Relaxed structures from a DFT study of the 180° domain wall on (11-20) in wurtzite Ga0.567Sc0.433N

They can include metastable forms and reference structures, such as a clean host or a free molecule. Learned potentials proposed many of the starting structures, and made any amorphous part.

The alloy with the wall at one place (Ga68N120Sc52), relaxed in r2SCAN+rVV10:
240
Lattice="10.3044 0 0.0039 0 11.5918 -0.0057 0.0103 2.8848 25.1757" pbc="T T T"
N 2.675 9.18 0.837
Sc 7.67 10.952 0.826
N 7.816 3.142 0.871
N 2.722 3.174 0.926
Sc 9.988 3.196 0.915
Ga 2.22 5.054 0.896
Ga 7.407 5.07 0.855
N 0.235 5.194 0.915
N 5.434 5.273 0.9
Ga 4.769 9.041 0.875
N 8.156 8.983 0.903
Sc 10.268 9.002 0.909
N 5.532 10.784 0.87
Ga 2.187 11.047 0.869
N 0.145 11.093 0.858
Sc 4.894 3.279 0.977
N 2.871 6.007 2.44
N 8.02 6.088 2.395
N 2.813 0.307 2.484
N 0.301 2.133 2.549
Ga 2.236 2.162 2.536
Ga 4.803 6.086 2.505
Ga 9.974 6.142 2.516
Sc 7.335 8.05 2.506
Sc 4.911 11.826 2.545
Ga 9.943 0.341 2.6
Ga 7.369 2.203 2.57
N 0.381 7.941 2.619
Sc 2.48 8.051 2.569
N 5.156 8.066 2.558
N 7.969 0.33 2.67
N 5.427 2.219 2.682
N 8.032 3.128 4.121
N 5.404 5.041 4.066
N 2.763 3.084 4.202
Ga 4.763 3.172 4.231
Sc 2.242 5.101 4.184
Sc 7.54 5.113 4.154
N 0.105 5.203 4.233
N 0.28 11.048 4.227
Ga 2.225 11.041 4.169
Sc 10.081 3.14 4.251
N 7.969 9 4.258
Sc 10.066 8.992 4.27
Ga 4.782 9.076 4.262
N 2.811 9.175 4.303
N 5.471 10.887 4.314
Ga 7.422 10.892 4.28
N 2.872 11.979 5.744
Sc 7.407 2.203 5.842
Sc 4.95 6.004 5.843
N 5.361 8.043 5.794
Ga 4.807 11.946 5.816
Ga 2.259 2.216 5.904
N 5.321 2.261 5.888
N 2.884 5.963 5.926
Ga 9.929 6.088 5.947
Ga 7.354 8.064 5.857
N 8.037 11.804 5.889
Ga 9.984 11.906 5.914
N 0.298 2.17 6.009
N 7.933 6.173 5.988
N 0.283 7.912 5.959
Sc 2.358 7.972 5.956
N 5.39 11.04 7.428
N 8.081 3.28 7.468
N 5.498 4.982 7.541
Ga 2.231 5.094 7.539
N 7.846 9.031 7.475
Ga 7.369 10.921 7.475
N 0.245 10.983 7.541
Sc 2.323 10.983 7.503
N 2.814 3.19 7.571
Ga 4.79 3.18 7.561
Ga 10.011 3.188 7.557
N 0.255 5.099 7.57
Ga 7.431 5.093 7.572
Sc 4.95 9.016 7.593
Sc 9.98 8.995 7.584
N 2.828 8.979 7.681
N 2.85 6.096 9.094
N 0.214 2.143 9.15
Ga 2.211 2.199 9.187
Sc 7.518 2.296 9.201
N 5.432 2.395 9.24
Sc 4.933 6.014 9.235
Ga 9.946 6.02 9.246
Ga 2.197 7.943 9.213
Sc 7.529 7.979 9.241
N 7.918 11.789 9.158
Ga 9.917 11.846 9.176
N 2.881 11.997 9.204
Sc 4.942 11.965 9.213
N 7.955 5.931 9.278
N 0.177 7.934 9.321
N 5.486 7.988 9.324
Sc 2.342 5.096 10.848
N 2.833 8.91 10.771
N 5.397 10.737 10.846
Ga 7.371 10.822 10.791
N 0.196 10.887 10.827
N 2.731 3.011 10.94
Ga 4.768 3.144 10.928
Sc 10.153 3.173 10.933
N 8.104 3.273 10.897
N 0.291 5.201 10.869
Ga 4.781 8.903 10.868
N 8.045 9.026 10.929
Sc 2.301 10.911 10.87
N 5.361 5.033 11.05
Ga 7.373 5.043 10.96
Ga 9.983 8.963 10.95
N 7.841 11.803 12.384
N 5.449 2.209 12.465
Ga 10.002 6.088 12.485
Ga 9.89 11.765 12.461
N 0.201 2.019 12.648
Ga 2.262 2.006 12.603
Sc 7.561 2.234 12.56
N 8.002 5.949 12.57
N 2.809 6.053 12.551
Ga 4.789 6.069 12.603
Sc 7.383 7.929 12.553
N 0.22 7.986 12.569
Sc 2.395 8.023 12.585
N 5.203 7.985 12.577
Sc 5.016 11.795 12.592
N 2.893 11.79 12.666
N 10.198 5.002 14.145
N 9.988 10.8 14.134
Sc 7.883 10.861 14.234
N 2.412 3.003 14.293
Ga 0.367 3.114 14.278
Sc 5.333 3.187 14.306
Ga 8.113 4.991 14.281
Sc 2.749 5.075 14.326
N 4.864 5.172 14.299
Ga 5.412 8.898 14.337
N 7.367 8.902 14.323
Ga 0.326 8.998 14.263
N 7.442 3.216 14.397
N 2.343 9.048 14.428
Ga 2.99 10.876 14.402
N 5.009 10.798 14.466
Sc 0.269 11.89 15.808
N 10.002 2.31 15.886
N 7.528 5.897 15.924
Ga 5.524 5.986 15.888
Sc 0.228 6.101 15.92
N 4.935 7.873 15.909
N 10 8.083 15.852
N 2.378 11.873 15.947
N 7.488 12.035 15.92
Ga 2.941 2.144 15.995
Ga 8.05 2.302 15.975
Sc 7.934 7.945 16.004
Ga 2.942 8.008 15.973
Ga 5.533 11.914 16.005
N 4.885 2.131 16.056
N 2.291 6.164 16.055
N 4.9 4.989 17.453
Ga 2.943 5.058 17.548
N 9.967 10.945 17.536
Ga 5.513 3.13 17.61
N 2.357 3.168 17.581
Ga 8.048 5.091 17.645
Sc 0.323 9.014 17.584
N 2.477 9.085 17.577
Sc 7.9 10.948 17.649
Ga 3.002 10.989 17.569
Sc 0.268 3.226 17.661
N 7.501 3.174 17.688
N 9.988 5.203 17.701
Sc 5.34 8.967 17.666
N 5.016 11.038 17.664
N 7.46 8.917 17.785
N 2.349 11.939 19.126
Ga 2.947 2.208 19.226
N 2.364 5.929 19.191
Sc 5.421 6.007 19.217
N 7.509 6.124 19.226
Sc 0.27 11.908 19.232
N 4.911 2.249 19.265
Ga 0.382 6.036 19.289
Sc 2.753 7.964 19.338
Ga 5.517 11.971 19.314
Ga 8.05 2.229 19.359
N 9.984 2.284 19.419
N 10.186 7.95 19.409
N 4.802 7.954 19.359
Ga 8.152 7.987 19.358
N 7.502 11.946 19.423
N 2.302 3.011 20.914
Ga 5.489 3.144 20.918
Sc 8.075 5.094 20.944
N 10.209 5.087 20.925
N 10.121 10.792 20.915
Sc 2.837 10.948 20.91
N 4.911 10.979 20.869
N 7.432 3.112 20.957
Ga 0.364 3.182 20.978
Sc 2.852 5.009 20.983
N 4.954 5.013 20.966
Sc 5.473 8.993 20.994
N 7.582 8.966 20.999
Ga 8.136 10.882 20.957
Ga 0.362 8.936 21.07
N 2.331 8.918 21.152
N 4.84 13.828 22.502
Sc 0.217 11.934 22.611
Sc 5.537 11.907 22.602
N 7.687 11.921 22.589
N 2.316 11.972 22.628
Ga 2.902 13.81 22.599
Ga 8.092 13.876 22.592
Sc 0.342 6.115 22.679
Sc 5.433 6.105 22.701
N 7.561 6.133 22.683
Ga 8.101 8.017 22.676
N 10.043 8.1 22.714
N 10.038 13.981 22.652
N 2.449 6.09 22.753
Ga 2.954 7.992 22.768
N 4.89 8.118 22.787
N 7.465 3.253 24.162
N 2.365 3.231 24.272
Sc 5.372 3.157 24.277
Ga 0.333 3.271 24.267
Ga 8.034 5.098 24.275
N 10.022 5.063 24.311
N 7.491 8.847 24.303
Ga 0.368 8.955 24.332
Sc 8.091 10.812 24.326
N 10.224 10.819 24.313
Sc 2.799 10.877 24.301
Ga 2.918 5.117 24.373
N 4.894 5.122 24.399
N 2.339 8.846 24.368
Ga 5.5 9.037 24.367
N 4.974 10.913 24.384

The alloy with the wall at one place (Ga68N120Sc52), relaxed in r2SCAN+rVV10:
240
Lattice="10.3044 0 0 0 11.5918 -0.0109 0.0009 2.8734 25.1789" pbc="T T T"
N 0.231 4.968 0.685
N 0.245 10.802 0.718
Ga 9.858 3.171 0.837
Sc 2.369 5.005 0.847
N 5.282 5.216 0.847
Ga 10.017 8.957 0.808
N 2.965 3.033 0.854
Sc 5.061 3.153 0.872
Ga 7.344 5.082 0.894
N 8.042 8.92 0.921
Ga 4.837 8.966 0.936
Ga 2.257 10.88 0.918
Sc 7.501 10.874 0.864
N 7.774 3.199 0.985
N 2.849 9.047 0.996
N 5.393 10.823 1.03
Sc 10.105 0.373 2.414
N 0.318 2.386 2.422
Sc 10.075 6.021 2.43
N 0.246 8.045 2.412
N 2.749 0.314 2.516
N 8.057 0.438 2.506
Ga 2.263 2.235 2.465
N 8.005 5.918 2.497
Ga 4.744 6.082 2.491
N 5.358 7.926 2.483
Ga 2.203 8.052 2.532
Ga 7.357 2.23 2.645
N 2.751 6.147 2.598
Sc 7.44 7.916 2.579
Ga 4.761 11.865 2.551
N 5.402 2.102 2.65
N 5.406 4.987 3.983
Ga 7.36 5.036 4.107
Ga 4.768 3.142 4.161
N 2.781 3.192 4.155
Sc 10.052 3.241 4.241
Ga 2.24 5.125 4.208
N 2.624 9.043 4.203
Sc 4.758 9.019 4.158
Sc 10.096 8.964 4.245
N 0.232 10.978 4.162
Ga 2.201 10.973 4.157
N 5.338 11.006 4.2
Sc 7.429 10.982 4.198
N 7.955 3.173 4.261
N 0.291 5.234 4.28
N 7.986 8.976 4.298
N 7.873 6.102 5.727
N 2.802 11.949 5.732
N 5.371 2.267 5.825
N 2.882 5.969 5.814
Sc 4.951 5.976 5.775
N 5.4 7.992 5.824
Ga 4.777 11.977 5.779
Ga 2.262 2.231 5.852
Ga 7.339 2.22 5.873
Ga 9.877 6.089 5.864
Ga 7.384 8.021 5.868
N 7.939 11.949 5.943
Sc 10.019 11.909 5.912
N 0.334 2.283 5.983
Sc 2.268 7.938 5.963
N 0.184 7.928 6.061
N 5.333 11.013 7.39
N 2.858 3.056 7.53
N 8.018 3.065 7.482
Ga 4.8 3.161 7.48
Sc 2.221 5.029 7.523
N 0.074 5.08 7.472
Sc 7.494 5.075 7.535
N 0.278 10.783 7.542
Sc 2.355 10.892 7.517
Ga 7.327 10.962 7.489
Ga 9.957 3.173 7.557
N 5.39 5.026 7.561
Sc 4.984 8.977 7.585
N 7.875 8.992 7.58
Ga 9.903 8.961 7.616
N 2.918 8.889 7.688
Ga 7.387 2.235 9.102
N 5.457 2.295 9.068
N 7.845 11.902 9.137
N 0.271 2.335 9.233
Ga 2.231 2.262 9.235
Sc 10.032 6.12 9.245
Sc 4.906 11.936 9.197
Sc 9.985 11.897 9.181
N 2.8 11.99 9.217
N 2.692 6.069 9.3
Sc 4.83 6.11 9.274
N 7.928 6.153 9.27
Ga 2.219 7.996 9.289
Ga 7.391 8.016 9.298
N 0.265 8.129 9.267
N 5.464 8.09 9.397
N 7.909 3.269 10.692
Sc 4.953 3.195 10.849
Ga 9.931 3.236 10.845
Ga 7.422 5.15 10.848
N 2.838 3.216 10.867
N 0.258 5.022 10.887
Ga 2.235 5.064 10.933
N 2.813 8.846 10.908
N 8.026 8.852 10.898
Ga 10.007 9.006 10.901
Sc 7.438 10.819 10.874
N 0.184 10.868 10.879
Sc 2.345 10.878 10.9
N 5.444 5.158 10.96
Ga 4.797 8.994 10.957
N 5.288 10.873 10.998
N 4.981 2.097 12.628
Ga 2.909 2.228 12.584
Sc 7.895 2.343 12.602
N 9.983 2.381 12.627
N 7.692 6.014 12.618
Ga 2.871 7.933 12.626
Ga 8.12 7.938 12.614
N 10.09 8.096 12.646
N 7.578 11.923 12.591
Sc 0.146 11.958 12.634
N 2.275 12.023 12.62
N 2.379 6.042 12.663
Sc 0.203 6.061 12.654
Sc 5.517 6.164 12.726
N 4.861 8.116 12.678
Ga 5.527 11.852 12.67
N 2.372 3.183 14.235
N 7.444 8.868 14.156
N 2.3 8.992 14.163
Ga 0.355 3.194 14.279
Ga 8.089 5.036 14.313
N 10.026 5.004 14.348
Ga 2.912 5.088 14.299
Ga 0.349 9.014 14.26
Ga 5.507 8.973 14.254
N 9.998 10.841 14.312
N 5.1 10.929 14.349
Sc 7.91 10.877 14.312
Sc 2.926 10.984 14.266
Sc 5.36 3.156 14.385
N 7.42 3.213 14.437
N 4.85 5.144 14.394
Ga 2.877 2.247 15.943
N 7.478 6.034 15.855
Sc 2.873 7.95 15.883
N 4.998 7.963 15.87
Sc 8.028 8.022 15.949
N 10.139 8.06 15.942
Ga 8.06 2.259 16.026
N 10.009 2.37 15.97
Sc 0.309 6.025 16.021
N 2.372 5.96 15.96
Ga 5.5 6.062 15.956
Sc 0.191 11.917 15.99
Ga 5.54 11.907 16.045
N 2.258 11.996 15.953
N 4.836 2.138 16.098
N 7.541 11.936 16.102
N 2.268 3.285 17.468
Ga 5.473 3.157 17.638
Ga 0.324 3.271 17.602
Ga 2.955 5.103 17.61
N 4.949 5.095 17.623
Sc 7.948 5.075 17.628
Sc 5.445 8.954 17.634
Sc 2.783 10.892 17.64
N 4.864 10.931 17.57
N 7.422 3.066 17.682
Ga 0.349 8.893 17.663
N 2.323 8.855 17.667
N 7.529 9.041 17.747
N 10.124 10.772 17.689
Ga 8.126 10.898 17.685
N 10.012 5.104 17.769
Sc 2.776 2.269 19.215
N 4.834 2.299 19.23
N 10.116 2.307 19.258
Ga 0.362 6.04 19.336
N 2.331 6.033 19.298
Ga 5.46 6.082 19.28
N 7.397 6.199 19.256
Ga 2.88 7.924 19.275
N 4.809 7.884 19.275
N 10.071 7.948 19.328
Ga 8.098 8.008 19.34
Sc 5.459 11.925 19.279
N 7.611 11.905 19.262
Ga 8.114 13.791 19.271
Sc 0.247 11.838 19.406
N 2.344 11.834 19.416
N 7.505 3.044 20.938
Ga 0.334 3.228 20.913
N 2.305 3.316 20.92
Sc 7.988 5.095 20.91
N 10.057 5.076 20.929
N 2.35 8.94 20.867
Sc 5.409 3.157 20.989
Ga 2.939 5.139 20.972
N 4.931 5.222 20.97
Sc 5.415 8.844 21.009
N 7.489 8.811 21.024
Ga 0.37 8.93 20.96
Ga 2.94 10.825 20.968
Sc 7.984 10.823 20.996
N 4.94 10.87 21.033
N 10.042 10.768 21.093
N 2.264 11.713 22.549
Ga 5.539 6.105 22.63
N 7.525 6.116 22.636
Sc 2.824 7.902 22.642
N 10.118 8.017 22.626
Ga 0.333 11.75 22.647
N 7.439 11.909 22.643
N 4.743 13.599 22.574
Sc 2.693 13.73 22.578
Ga 8.092 13.736 22.59
N 10.142 13.744 22.591
N 2.334 5.874 22.708
Sc 0.246 5.957 22.738
Ga 8.119 7.957 22.667
Ga 5.484 11.825 22.663
N 4.886 7.923 22.782
N 7.351 2.979 24.164
N 5.077 5.04 24.184
Sc 5.238 2.985 24.306
Ga 0.346 3.11 24.279
Ga 3.013 4.996 24.308
Sc 7.794 4.976 24.336
N 7.475 8.79 24.318
Ga 0.347 8.93 24.262
N 2.331 8.931 24.306
Ga 5.472 8.956 24.311
Sc 7.973 10.804 24.314
N 10.145 10.82 24.298
Sc 2.846 10.874 24.333
N 5.019 10.871 24.341
N 2.445 3.135 24.415
N 9.925 4.888 24.415

The alloy with the wall at one place (Ga68N120Sc52), relaxed in r2SCAN+rVV10:
240
Lattice="10.3044 0 0 0 11.5918 0 0.001 2.8498 25.1816" pbc="T T T"
N 0.234 4.968 0.684
N 0.247 10.802 0.718
Ga 9.863 3.17 0.837
Sc 2.372 5.004 0.845
N 5.285 5.216 0.844
Ga 10.02 8.957 0.808
N 2.967 3.032 0.852
Sc 5.063 3.153 0.868
Ga 7.347 5.083 0.894
N 8.045 8.921 0.921
Ga 4.84 8.965 0.933
Ga 2.259 10.879 0.918
Sc 7.505 10.875 0.862
N 7.78 3.199 0.987
N 2.851 9.047 0.996
N 5.396 10.822 1.024
Sc 10.11 0.372 2.415
N 0.321 2.385 2.424
Sc 10.077 6.021 2.428
N 0.247 8.045 2.412
N 2.752 0.312 2.518
N 8.062 0.438 2.505
Ga 2.266 2.233 2.462
N 8.007 5.918 2.497
Ga 4.747 6.082 2.487
N 5.361 7.926 2.481
Ga 2.205 8.051 2.531
N 5.407 2.101 2.642
Ga 7.362 2.231 2.647
N 2.755 6.146 2.595
Sc 7.442 7.917 2.578
Ga 4.765 11.864 2.554
N 5.41 4.985 3.976
Ga 7.363 5.037 4.109
Ga 4.775 3.14 4.151
N 2.786 3.191 4.151
Sc 10.054 3.242 4.243
Ga 2.242 5.126 4.206
N 2.628 9.039 4.202
Sc 4.761 9.019 4.155
Sc 10.094 8.961 4.245
N 0.237 10.972 4.16
Ga 2.205 10.967 4.159
N 5.343 11.006 4.188
Sc 7.435 10.985 4.198
N 7.959 3.174 4.268
N 0.293 5.236 4.277
N 7.983 8.978 4.3
N 7.876 6.103 5.729
N 2.799 11.941 5.741
Ga 2.259 2.223 5.837
N 5.384 2.261 5.808
N 2.879 5.972 5.813
Sc 4.949 5.975 5.764
N 5.396 7.988 5.821
Ga 4.775 11.976 5.764
Ga 7.353 2.218 5.884
Ga 9.877 6.092 5.86
Ga 7.38 8.018 5.867
Sc 10.044 11.903 5.915
N 7.963 11.951 5.943
N 0.333 2.283 5.984
Sc 2.26 7.942 5.963
N 0.178 7.935 6.066
N 5.344 10.993 7.347
Ga 4.799 3.164 7.445
N 2.865 3.05 7.508
N 8.031 3.065 7.512
Sc 2.212 5.017 7.511
N 5.396 5.021 7.54
N 0.081 5.07 7.458
Sc 7.501 5.077 7.545
Ga 7.332 10.949 7.465
Ga 9.975 3.165 7.58
Sc 4.969 8.969 7.581
N 7.866 8.989 7.587
Ga 9.891 8.974 7.63
N 0.287 10.795 7.569
Sc 2.377 10.903 7.562
N 2.898 8.892 7.694
N 5.396 2.305 9.03
Ga 7.358 2.265 9.117
N 7.745 11.914 9.137
Ga 2.315 2.196 9.184
N 0.328 2.314 9.225
Sc 4.806 6.109 9.231
Sc 10.091 6.122 9.229
Sc 5.1 11.92 9.169
Sc 9.938 11.924 9.168
N 2.602 6.072 9.297
N 7.934 6.13 9.279
Ga 2.196 7.997 9.273
Ga 7.394 7.967 9.276
N 0.193 8.14 9.267
N 2.921 11.96 9.255
N 5.401 8.057 9.365
N 7.443 3.269 10.809
N 2.446 3.212 10.95
Sc 5.313 3.208 10.877
Ga 8.085 5.086 10.936
Sc 7.793 10.832 10.944
N 9.959 10.859 10.905
Ga 0.41 3.216 10.972
N 10.076 5.007 10.954
Ga 2.857 5.136 11.03
N 4.831 5.171 11.029
N 7.482 8.802 11.02
N 2.281 8.887 10.999
Ga 0.278 9.037 10.998
Sc 2.961 10.862 10.992
N 5.128 10.861 11.043
Ga 5.504 8.948 11.076
N 4.91 2.097 12.612
Ga 2.93 2.22 12.595
Sc 8.02 2.347 12.588
N 10.103 2.333 12.615
N 7.616 6.003 12.616
Sc 0.26 6.066 12.639
Ga 8.113 7.938 12.606
Ga 2.876 7.993 12.603
N 10.04 8.098 12.631
Sc 0.244 11.894 12.59
N 2.335 11.974 12.604
N 7.51 11.961 12.633
N 2.373 6.067 12.683
Sc 5.487 6.144 12.683
N 4.818 8.129 12.666
Ga 5.537 11.866 12.675
N 7.433 8.869 14.165
N 2.285 8.986 14.181
Ga 0.379 3.189 14.295
N 2.385 3.181 14.252
Ga 8.085 5.037 14.294
N 10.031 5.003 14.319
Ga 2.925 5.085 14.317
Ga 0.331 9.005 14.269
Ga 5.499 8.97 14.268
N 10.014 10.848 14.297
Sc 7.919 10.883 14.315
Sc 2.932 10.972 14.301
Sc 5.379 3.146 14.359
N 7.445 3.197 14.41
N 4.865 5.143 14.387
N 5.093 10.926 14.364
N 7.489 6.022 15.852
Sc 2.871 7.94 15.888
N 4.998 7.954 15.874
N 10.129 8.055 15.944
Ga 2.893 2.252 15.951
Ga 8.063 2.26 16.019
N 10.013 2.375 15.975
Sc 0.299 6.017 16.008
N 2.364 5.953 15.964
Ga 5.51 6.055 15.95
Sc 8.018 8.016 15.951
Sc 0.192 11.921 15.985
Ga 5.546 11.904 16.047
N 2.259 12.005 15.966
N 4.852 2.143 16.086
N 7.551 11.934 16.104
N 2.276 3.285 17.476
Ga 5.479 3.157 17.633
Ga 0.332 3.27 17.605
Ga 2.958 5.102 17.615
N 4.953 5.095 17.62
Sc 7.953 5.072 17.629
Sc 5.443 8.955 17.636
Sc 2.781 10.892 17.648
N 4.863 10.933 17.574
N 7.427 3.065 17.676
Ga 0.349 8.891 17.663
N 2.323 8.854 17.668
N 7.527 9.041 17.75
N 10.129 10.771 17.684
Ga 8.131 10.895 17.686
N 10.018 5.104 17.765
Sc 2.78 2.266 19.219
N 4.838 2.298 19.226
Ga 8.117 2.199 19.279
N 10.119 2.307 19.258
Ga 0.364 6.04 19.334
N 2.334 6.033 19.3
Ga 5.463 6.082 19.277
N 7.4 6.198 19.255
Ga 2.882 7.924 19.276
N 4.811 7.884 19.275
N 10.072 7.948 19.327
Ga 8.099 8.008 19.34
Sc 5.465 11.925 19.28
N 7.618 11.904 19.263
Sc 0.246 11.837 19.404
N 2.342 11.833 19.421
N 7.508 3.044 20.935
Ga 0.337 3.228 20.914
N 2.309 3.316 20.922
Sc 7.991 5.095 20.91
N 10.059 5.076 20.928
N 2.352 8.94 20.868
Sc 5.413 3.157 20.985
Ga 2.942 5.138 20.972
N 4.934 5.221 20.968
Sc 5.418 8.843 21.008
N 7.492 8.811 21.025
Ga 0.372 8.929 20.96
Ga 2.943 10.824 20.969
Sc 7.987 10.822 20.997
N 4.943 10.87 21.033
N 10.045 10.767 21.093
Ga 5.543 6.105 22.628
N 7.529 6.116 22.636
Sc 2.827 7.901 22.642
N 10.12 8.016 22.625
N 2.268 11.713 22.551
Ga 0.336 11.75 22.647
N 7.442 11.909 22.643
N 4.746 13.599 22.572
Sc 2.696 13.729 22.579
Ga 8.096 13.737 22.588
N 10.145 13.744 22.591
N 2.337 5.873 22.708
Sc 0.249 5.957 22.737
Ga 8.122 7.957 22.667
Ga 5.487 11.825 22.662
N 4.889 7.922 22.78
N 7.356 2.98 24.162
N 5.08 5.04 24.181
Sc 5.243 2.985 24.302
Ga 0.349 3.11 24.279
Ga 3.016 4.995 24.307
Sc 7.799 4.976 24.337
N 7.478 8.79 24.318
Ga 0.349 8.93 24.261
N 2.333 8.931 24.304
Ga 5.476 8.956 24.309
Sc 7.977 10.804 24.314
N 10.148 10.82 24.298
Sc 2.848 10.873 24.334
N 5.021 10.871 24.34
N 2.447 3.134 24.415
N 9.928 4.888 24.415

The alloy with the wall at one place (Ga68N120Sc52), relaxed in r2SCAN+rVV10:
240
Lattice="10.3044 0 0 0 11.5918 0 0.001 2.8498 25.1816" pbc="T T T"
N 0.238 4.966 0.691
N 0.25 10.801 0.725
Ga 9.865 3.169 0.842
Ga 10.022 8.957 0.816
N 2.971 3.031 0.859
Sc 5.067 3.151 0.877
Sc 2.376 5.003 0.851
Ga 7.35 5.081 0.898
N 5.287 5.214 0.851
N 8.047 8.92 0.928
Ga 4.843 8.965 0.941
Ga 2.262 10.879 0.923
Sc 7.506 10.874 0.871
N 7.78 3.196 0.992
N 2.855 9.047 1.004
N 5.398 10.823 1.033
Sc 10.111 0.37 2.422
N 0.324 2.383 2.427
Sc 10.082 6.021 2.435
N 0.252 8.045 2.419
N 2.755 0.312 2.522
N 8.064 0.435 2.515
Ga 2.27 2.233 2.47
N 8.012 5.916 2.502
Ga 4.751 6.08 2.494
N 5.366 7.925 2.489
Ga 2.209 8.051 2.539
N 2.759 6.146 2.602
Sc 7.448 7.915 2.586
Ga 4.768 11.863 2.565
N 5.408 2.1 2.655
Ga 7.364 2.228 2.653
N 5.415 4.984 3.984
Ga 7.368 5.033 4.112
Ga 4.777 3.139 4.166
N 2.79 3.192 4.158
Sc 10.058 3.24 4.243
Ga 2.248 5.124 4.212
N 2.632 9.042 4.21
Sc 4.766 9.018 4.163
N 0.238 10.976 4.171
Ga 2.207 10.971 4.162
N 5.347 11.003 4.202
Sc 7.439 10.98 4.209
N 7.961 3.169 4.272
N 0.299 5.232 4.283
N 7.993 8.974 4.306
Sc 10.103 8.962 4.254
N 7.884 6.101 5.73
N 2.809 11.947 5.736
N 5.378 2.261 5.83
N 2.889 5.969 5.818
Sc 4.958 5.975 5.772
N 5.407 7.991 5.832
Ga 4.784 11.972 5.78
Ga 2.272 2.23 5.852
Ga 7.346 2.213 5.886
Ga 9.886 6.086 5.866
Ga 7.393 8.018 5.877
Sc 10.027 11.909 5.922
N 0.345 2.282 5.981
Sc 2.278 7.938 5.971
N 7.949 11.943 5.959
N 0.195 7.924 6.069
N 5.348 11.006 7.385
N 8.024 3.049 7.502
N 2.87 3.058 7.529
Ga 4.816 3.158 7.486
Sc 2.223 5.029 7.525
N 5.41 5.017 7.543
N 0.073 5.071 7.476
Sc 7.509 5.064 7.535
Sc 2.359 10.895 7.523
Ga 7.339 10.953 7.505
Ga 9.962 3.158 7.559
Sc 4.989 8.975 7.593
N 7.89 8.987 7.588
Ga 9.918 8.956 7.628
N 0.277 10.784 7.554
N 2.921 8.893 7.7
Ga 7.401 2.235 9.137
N 5.47 2.312 9.087
Ga 2.232 2.249 9.212
N 0.278 2.307 9.224
Sc 10.013 6.119 9.237
Sc 4.941 11.94 9.183
N 7.814 11.873 9.185
Sc 9.975 11.863 9.209
N 2.839 11.995 9.204
N 2.723 6.065 9.293
Sc 4.869 6.088 9.256
N 7.908 6.142 9.281
Ga 2.228 7.986 9.29
Ga 7.405 8.022 9.302
N 0.27 8.118 9.28
N 5.477 8.084 9.397
N 7.994 3.267 10.719
Ga 9.964 3.237 10.834
N 2.784 3.211 10.882
Sc 4.885 3.155 10.879
N 0.272 5.046 10.891
Ga 2.214 5.091 10.933
Ga 7.391 5.136 10.886
N 2.858 8.802 10.938
N 8.045 8.856 10.93
Ga 9.99 8.981 10.938
N 0.317 10.82 10.851
Sc 2.42 10.865 10.888
N 5.448 5.108 10.956
Ga 4.788 8.946 10.982
Sc 7.368 10.832 10.951
N 5.223 10.867 11.011
N 5.515 2.081 12.53
Sc 7.649 2.248 12.543
Ga 2.191 2.312 12.505
Ga 2.207 7.942 12.534
Ga 7.407 7.924 12.518
N 8.131 11.874 12.511
N 0.151 2.363 12.557
N 2.68 6.033 12.617
N 7.878 6.02 12.574
Sc 4.859 6.135 12.632
Sc 10.045 6.069 12.589
N 0.231 8.084 12.575
N 5.416 8.109 12.58
Ga 4.82 11.908 12.599
Sc 10.226 11.869 12.572
N 2.715 12.038 12.597
N 7.516 8.917 14.184
N 2.352 8.96 14.194
Sc 5.365 3.127 14.337
Ga 0.317 3.225 14.345
N 2.353 3.185 14.275
Ga 8.023 5.03 14.303
N 9.999 5.013 14.343
Ga 2.88 5.056 14.346
Ga 0.339 9.002 14.314
Ga 5.514 9.023 14.274
N 5.045 10.947 14.335
Sc 7.945 10.899 14.293
Sc 2.85 10.954 14.347
N 7.451 3.187 14.416
N 4.852 5.112 14.414
N 10.093 10.834 14.351
N 7.476 6.029 15.852
Ga 5.512 6.056 15.94
Sc 2.903 7.934 15.89
N 5.026 7.967 15.856
Sc 8.018 8.025 15.949
Ga 2.887 2.253 15.955
Ga 8.045 2.262 16.029
N 9.991 2.382 15.996
Sc 0.296 6.027 16.012
N 2.357 5.956 15.97
N 10.129 8.055 15.962
Sc 0.185 11.933 16.027
Ga 5.533 11.906 16.028
N 2.244 12.018 16.011
N 4.846 2.142 16.078
N 7.543 11.934 16.094
N 2.271 3.292 17.479
Ga 5.469 3.162 17.629
Ga 0.327 3.281 17.619
Ga 2.956 5.105 17.622
N 4.949 5.103 17.622
Sc 7.948 5.077 17.629
Sc 5.45 8.957 17.637
N 4.868 10.934 17.567
N 7.415 3.07 17.684
Ga 0.352 8.894 17.675
N 2.325 8.855 17.667
N 10.118 10.769 17.709
Sc 2.786 10.89 17.668
Ga 8.12 10.897 17.688
N 10.013 5.112 17.771
N 7.527 9.042 17.757
Sc 2.776 2.268 19.221
N 4.833 2.301 19.225
Ga 8.112 2.202 19.284
N 10.116 2.309 19.265
Ga 0.363 6.043 19.34
N 2.332 6.036 19.305
Ga 5.462 6.084 19.28
N 7.4 6.2 19.258
Ga 2.882 7.927 19.28
N 4.811 7.887 19.275
Ga 8.1 8.01 19.345
N 10.073 7.95 19.336
Sc 5.463 11.928 19.278
N 7.612 11.908 19.265
Sc 0.246 11.839 19.42
N 2.343 11.835 19.436
N 7.505 3.046 20.942
Ga 0.336 3.23 20.921
N 2.308 3.317 20.926
Sc 7.99 5.096 20.913
N 10.059 5.077 20.934
N 2.353 8.941 20.874
Sc 5.409 3.158 20.986
Ga 2.942 5.14 20.977
N 4.934 5.223 20.973
Sc 5.418 8.843 21.011
N 7.491 8.811 21.03
Ga 0.372 8.931 20.968
Ga 2.945 10.824 20.98
Sc 7.983 10.824 21
N 4.946 10.871 21.036
N 10.041 10.768 21.105
Ga 5.543 6.105 22.633
N 7.529 6.116 22.64
Sc 2.828 7.901 22.647
N 10.121 8.016 22.633
N 2.268 11.713 22.56
N 7.443 11.91 22.649
N 4.747 13.6 22.576
Sc 2.697 13.729 22.583
Ga 8.095 13.737 22.593
N 10.146 13.744 22.597
N 2.337 5.874 22.714
Sc 0.249 5.957 22.742
Ga 8.123 7.958 22.672
Ga 0.337 11.751 22.656
Ga 5.489 11.826 22.667
N 4.889 7.923 22.785
N 7.357 2.979 24.17
N 5.082 5.04 24.188
Sc 5.245 2.984 24.308
Ga 0.35 3.11 24.285
Ga 3.018 4.995 24.313
Sc 7.799 4.976 24.341
N 7.48 8.79 24.323
Ga 0.351 8.929 24.268
N 2.335 8.931 24.311
Ga 5.478 8.956 24.315
Sc 7.978 10.804 24.32
N 10.149 10.819 24.306
Sc 2.851 10.873 24.342
N 5.024 10.871 24.346
N 2.449 3.134 24.42
N 9.929 4.888 24.419
